Relaxed structures: Fm-3m KI(110) on I-42d CuInS2(101)

3 cells of KI(110) on 3 of CuInS2(101), with [001] along [11-1]; the film is strained by +1.4% and −3.4% in the plane and −0.4% along its normal. The learned potential PET-MAD placed the film on the substrate, for up to three pairs of terminations. DFT then relaxed up to 6 Å on each side of the interface, with the rest of the substrate held and the rest of the film rigid, and the same atoms of each slab alone.

The interface (30 Cu, 24 I, 30 In, 24 K and 60 S atoms), relaxed in r2SCAN+rVV10:
168
Lattice="-2.7485 6.1944 0 -13.7427 -6.1944 0 0 0 57.6" pbc="T T F"
S -12.278 -4.136 7.286
S -9.529 2.058 7.286
S -4.032 2.058 7.286
Cu -13.749 -5.532 7.922
Cu -11 0.662 7.922
Cu -5.503 0.662 7.922
Cu -13.433 -2.775 8.574
Cu -7.936 -2.775 8.574
Cu -5.187 3.42 8.574
S -12.501 -0.626 8.753
S -7.004 -0.626 8.753
S -1.507 -0.626 8.753
In -11.098 -4.754 9.334
In -8.35 1.441 9.334
In -2.853 1.441 9.334
S -15.016 -2.957 10.117
S -9.519 -2.957 10.117
S -6.77 3.237 10.117
In -10.993 -1.04 10.702
In -5.496 -1.04 10.702
In -2.747 5.154 10.702
S -12.349 -5.336 11.441
S -9.6 0.859 11.441
S -4.103 0.859 11.441
Cu -13.73 -3.565 11.924
Cu -8.233 -3.566 11.924
Cu -5.484 2.629 11.924
S -12.528 -1.709 12.535
S -7.031 -1.709 12.535
S -4.282 4.486 12.535
Cu -13.743 0.145 13.151
Cu -8.246 0.145 13.151
Cu -2.749 0.145 13.151
S -9.62 -4.267 13.624
S -6.871 1.927 13.624
S -1.374 1.927 13.624
In -10.994 -2.343 14.383
In -5.497 -2.343 14.383
In -2.749 3.852 14.383
S -14.957 -0.489 14.999
S -9.46 -0.489 14.999
S -3.963 -0.489 14.999
In -13.743 -4.83 15.614
In -10.994 1.364 15.614
In -5.497 1.364 15.614
S -12.368 -2.906 16.373
S -6.871 -2.906 16.373
S -4.123 3.289 16.373
Cu -13.743 -1.123 16.846
Cu -8.246 -1.123 16.846
Cu -2.748 -1.123 16.846
S -12.528 0.73 17.462
S -7.031 0.73 17.462
S -1.534 0.73 17.462
Cu -10.994 -3.611 18.078
Cu -8.246 2.584 18.078
Cu -2.749 2.584 18.078
S -15.117 -1.828 18.55
S -9.62 -1.828 18.55
S -4.123 -1.828 18.55
In -13.743 -6.098 19.309
In -10.994 0.097 19.309
In -5.497 0.096 19.309
S -12.209 -4.244 19.925
S -9.46 1.95 19.925
S -3.963 1.95 19.925
In -13.743 -2.391 20.541
In -8.246 -2.391 20.541
In -5.497 3.803 20.541
S -12.368 -0.467 21.299
S -6.871 -0.467 21.299
S -1.374 -0.467 21.299
Cu -10.994 -4.878 21.772
Cu -8.246 1.316 21.772
Cu -2.749 1.316 21.772
S -9.78 -3.025 22.388
S -7.031 3.17 22.388
S -1.534 3.17 22.388
Cu -10.994 -1.171 23.004
Cu -5.497 -1.171 23.004
Cu -2.749 5.023 23.004
S -15.117 0.611 23.477
S -9.62 0.611 23.477
S -4.123 0.611 23.477
In -13.743 -3.659 24.235
In -8.246 -3.659 24.235
In -5.497 2.536 24.235
S -12.209 -1.805 24.851
S -6.712 -1.805 24.851
S -3.963 4.389 24.851
In -13.743 0.048 25.467
In -8.246 0.048 25.467
In -2.749 0.048 25.467
S -9.631 -4.211 26.222
S -6.873 1.974 26.232
S -1.374 1.97 26.224
Cu -5.53 -2.459 26.718
Cu -11.017 -2.443 26.71
Cu -2.791 3.717 26.718
S -15.289 -0.613 27.268
S -9.829 -0.555 27.279
S -4.284 -0.609 27.31
Cu -13.719 -4.938 27.898
Cu -5.503 1.239 27.937
Cu -11.028 1.294 27.955
S -12.378 -3.146 28.418
S -6.946 -3.077 28.425
S -4.105 2.993 28.458
In -13.76 -1.17 29.118
In -2.748 -1.231 29.153
In -8.347 -1.126 29.166
S -1.104 0.516 29.747
S -12.207 0.633 29.809
S -6.787 0.694 29.765
In -10.853 -3.621 30.307
In -2.508 2.429 30.282
In -8.178 2.65 30.314
S -14.957 -1.879 31.125
S -4.033 -1.751 31.182
S -9.629 -1.703 31.18
K -3.807 5.232 32.567
K -12.377 -0.772 32.682
K -6.837 -0.275 32.654
I -3.623 1.662 32.794
I -9.504 2.211 32.83
I -12.075 -4.357 32.882
K -9.525 -3.479 35.422
I -15.716 -1.703 35.55
K -14.355 -4.778 35.645
K -4.785 -1.708 35.62
I -10.883 -0.395 35.695
I -6.235 1.393 35.709
I -11.863 -4.353 37.998
I -7.282 -2.288 37.998
K -13.237 -1.256 37.998
I -2.701 -0.224 37.998
K -8.656 0.809 37.998
K -4.075 2.874 37.998
K -9.572 -3.321 40.469
K -4.992 -1.256 40.469
I -10.947 -0.224 40.469
K -0.411 0.809 40.469
I -6.366 1.841 40.469
I -1.785 3.906 40.469
I -11.863 -4.353 42.939
I -7.282 -2.288 42.939
K -13.237 -1.256 42.939
I -2.701 -0.224 42.939
K -8.656 0.809 42.939
K -4.075 2.874 42.939
K -9.572 -3.321 45.41
K -4.992 -1.256 45.41
I -10.947 -0.224 45.41
K -0.411 0.809 45.41
I -6.366 1.841 45.41
I -1.785 3.906 45.41
I -11.861 -4.354 47.87
I -7.28 -2.289 47.87
K -13.23 -1.258 47.913
I -2.699 -0.225 47.87
K -8.65 0.807 47.913
K -4.069 2.872 47.913
K -9.566 -3.328 50.207
K -4.986 -1.263 50.207
K -0.405 0.801 50.207
I -10.939 -0.225 50.334
I -6.359 1.84 50.334
I -1.778 3.905 50.334

The strained slab of Fm-3m KI(110) alone (24 I and 24 K atoms), relaxed in r2SCAN+rVV10:
48
Lattice="-2.7485 6.1944 0 -13.7427 -6.1944 0 0 0 30.72" pbc="T T F"
I -11.847 -4.355 6.735
I -7.269 -2.295 6.729
I -2.682 -0.225 6.725
K -13.218 -1.26 6.85
K -8.64 0.8 6.855
K -4.059 2.868 6.866
K -4.974 -1.264 9.142
K -9.559 -3.326 9.161
I -10.937 -0.229 9.199
K -0.401 0.805 9.154
I -6.352 1.833 9.206
I -1.771 3.906 9.203
I -11.854 -4.352 11.66
I -7.274 -2.287 11.66
K -13.229 -1.255 11.66
I -2.693 -0.222 11.66
K -8.648 0.81 11.66
K -4.067 2.875 11.66
K -9.564 -3.32 14.13
K -4.983 -1.255 14.13
I -10.938 -0.222 14.13
K -0.402 0.81 14.13
I -6.357 1.842 14.13
I -1.777 3.907 14.13
I -11.854 -4.352 16.601
I -7.274 -2.287 16.601
K -13.229 -1.255 16.601
I -2.693 -0.222 16.601
K -8.648 0.81 16.601
K -4.067 2.875 16.601
K -9.564 -3.32 19.071
K -4.983 -1.255 19.071
I -10.938 -0.222 19.071
K -0.402 0.81 19.071
I -6.357 1.842 19.071
I -1.777 3.907 19.071
I -11.853 -4.353 21.531
I -7.272 -2.288 21.531
I -2.691 -0.223 21.531
K -13.222 -1.257 21.575
K -8.641 0.808 21.575
K -4.06 2.873 21.575
K -9.558 -3.327 23.868
K -4.977 -1.262 23.868
K -0.396 0.803 23.868
I -10.931 -0.224 23.995
I -6.35 1.841 23.995
I -1.769 3.906 23.995

The interface (30 Cu, 24 I, 30 In, 24 K and 60 S atoms), relaxed in r2SCAN+rVV10:
168
Lattice="-2.7485 6.1944 0 -13.7427 -6.1944 0 0 0 56" pbc="T T F"
S -12.39 -0.529 6.548
S -6.893 -0.529 6.548
S -1.396 -0.528 6.548
S -14.881 -2.906 7.749
S -9.383 -2.906 7.749
S -6.635 3.288 7.749
In -13.353 1.217 7.832
In -7.856 1.217 7.832
In -2.358 1.217 7.832
In -10.977 -1.175 8.413
In -5.48 -1.175 8.413
In -2.731 5.019 8.413
S -12.477 -5.368 9.33
S -9.729 0.827 9.33
S -4.232 0.827 9.33
Cu -13.845 -3.522 9.688
Cu -8.348 -3.522 9.688
Cu -5.6 2.672 9.688
S -12.506 -1.733 10.332
S -7.009 -1.733 10.332
S -4.26 4.461 10.332
Cu -13.725 0.115 10.934
Cu -8.227 0.115 10.934
Cu -2.73 0.115 10.934
S -9.634 -4.272 11.444
S -6.885 1.922 11.444
S -1.388 1.922 11.444
In -10.994 -2.343 12.192
In -5.497 -2.343 12.192
In -2.749 3.852 12.192
S -14.957 -0.489 12.808
S -9.46 -0.489 12.808
S -3.963 -0.489 12.808
In -13.743 -4.83 13.424
In -10.994 1.364 13.424
In -5.497 1.364 13.424
S -12.368 -2.906 14.182
S -6.871 -2.906 14.182
S -4.123 3.289 14.182
Cu -13.743 -1.123 14.655
Cu -8.246 -1.123 14.655
Cu -2.748 -1.123 14.655
S -12.528 0.73 15.271
S -7.031 0.73 15.271
S -1.534 0.73 15.271
Cu -10.994 -3.611 15.887
Cu -8.246 2.584 15.887
Cu -2.749 2.584 15.887
S -15.117 -1.828 16.36
S -9.62 -1.828 16.36
S -4.123 -1.828 16.36
In -13.743 -6.098 17.118
In -10.994 0.097 17.118
In -5.497 0.096 17.118
S -12.209 -4.244 17.734
S -9.46 1.95 17.734
S -3.963 1.95 17.734
In -13.743 -2.391 18.35
In -8.246 -2.391 18.35
In -5.497 3.803 18.35
S -12.368 -0.467 19.109
S -6.871 -0.467 19.109
S -1.374 -0.467 19.109
Cu -10.994 -4.878 19.581
Cu -8.246 1.316 19.581
Cu -2.749 1.316 19.581
S -9.78 -3.025 20.197
S -7.031 3.17 20.197
S -1.534 3.17 20.197
Cu -10.994 -1.171 20.813
Cu -5.497 -1.171 20.813
Cu -2.749 5.023 20.813
S -15.117 0.611 21.286
S -9.62 0.611 21.286
S -4.123 0.611 21.286
In -13.743 -3.659 22.045
In -8.246 -3.659 22.045
In -5.497 2.536 22.045
S -12.209 -1.805 22.66
S -6.712 -1.805 22.66
S -3.963 4.389 22.66
In -13.743 0.048 23.276
In -8.246 0.048 23.276
In -2.749 0.048 23.276
S -9.62 -4.222 24.035
S -6.871 1.973 24.035
S -1.374 1.973 24.035
Cu -10.994 -2.439 24.508
Cu -5.497 -2.439 24.508
Cu -2.749 3.755 24.508
S -15.277 -0.586 25.124
S -9.78 -0.586 25.124
S -4.282 -0.586 25.124
Cu -10.969 1.281 25.707
Cu -13.739 -4.918 25.758
Cu -5.512 1.266 25.759
S -12.35 -3.15 26.235
S -4.073 3.007 26.228
S -9.633 3.075 26.187
In -8.214 -1.179 26.948
In -5.517 4.886 26.938
In -13.72 -1.227 26.964
S -12.227 0.676 27.512
S -1.263 0.576 27.565
S -6.779 0.742 27.616
In -10.983 -3.664 28.275
In -2.802 2.413 28.308
In -8.47 2.481 28.303
Cu -13.324 -5.968 28.93
S -9.608 -1.676 28.924
S -4.363 -1.617 28.86
S -15.044 -1.891 29.008
Cu -10.608 0.319 28.987
Cu -5.493 0.426 29.448
Cu -5.583 3.305 29.609
S -12.1 -4.644 30.194
Cu -13.881 -3.354 30.2
S -9.81 1.939 30.273
S -4.115 1.977 30.331
Cu -8.324 -2.433 30.639
I -6.63 -0.549 31.733
K -2.784 4.96 32.033
K -12.107 0.699 32.138
K -7.52 2.761 32.241
I -10.336 -2.249 32.462
I -1.226 1.973 32.498
K -3.787 0.848 34.509
I -5.148 3.952 34.522
I -14.251 -0.274 34.657
I -9.665 1.842 34.725
K -12.71 -3.301 34.775
K -8.222 -1.223 34.802
I -10.549 -2.256 37.15
I -5.968 -0.191 37.15
K -11.924 0.841 37.15
I -1.388 1.874 37.15
K -7.343 2.906 37.15
K -2.762 4.971 37.15
K -12.84 -3.288 39.621
K -8.259 -1.223 39.621
I -14.214 -0.191 39.621
K -3.678 0.841 39.621
I -9.633 1.874 39.621
I -5.052 3.938 39.621
I -10.549 -2.256 42.091
I -5.968 -0.191 42.091
K -11.924 0.841 42.091
I -1.388 1.874 42.091
K -7.343 2.906 42.091
K -2.762 4.971 42.091
K -12.84 -3.288 44.561
K -8.259 -1.223 44.561
I -14.214 -0.191 44.561
K -3.678 0.841 44.561
I -9.633 1.874 44.561
I -5.052 3.938 44.561
I -10.548 -2.257 47.021
I -5.967 -0.192 47.021
I -1.386 1.873 47.021
K -11.917 0.84 47.065
K -7.336 2.904 47.065
K -2.755 4.969 47.065
K -12.834 -3.296 49.358
K -8.253 -1.231 49.358
K -3.672 0.834 49.358
I -14.207 -0.192 49.485
I -9.626 1.872 49.485
I -5.045 3.937 49.485
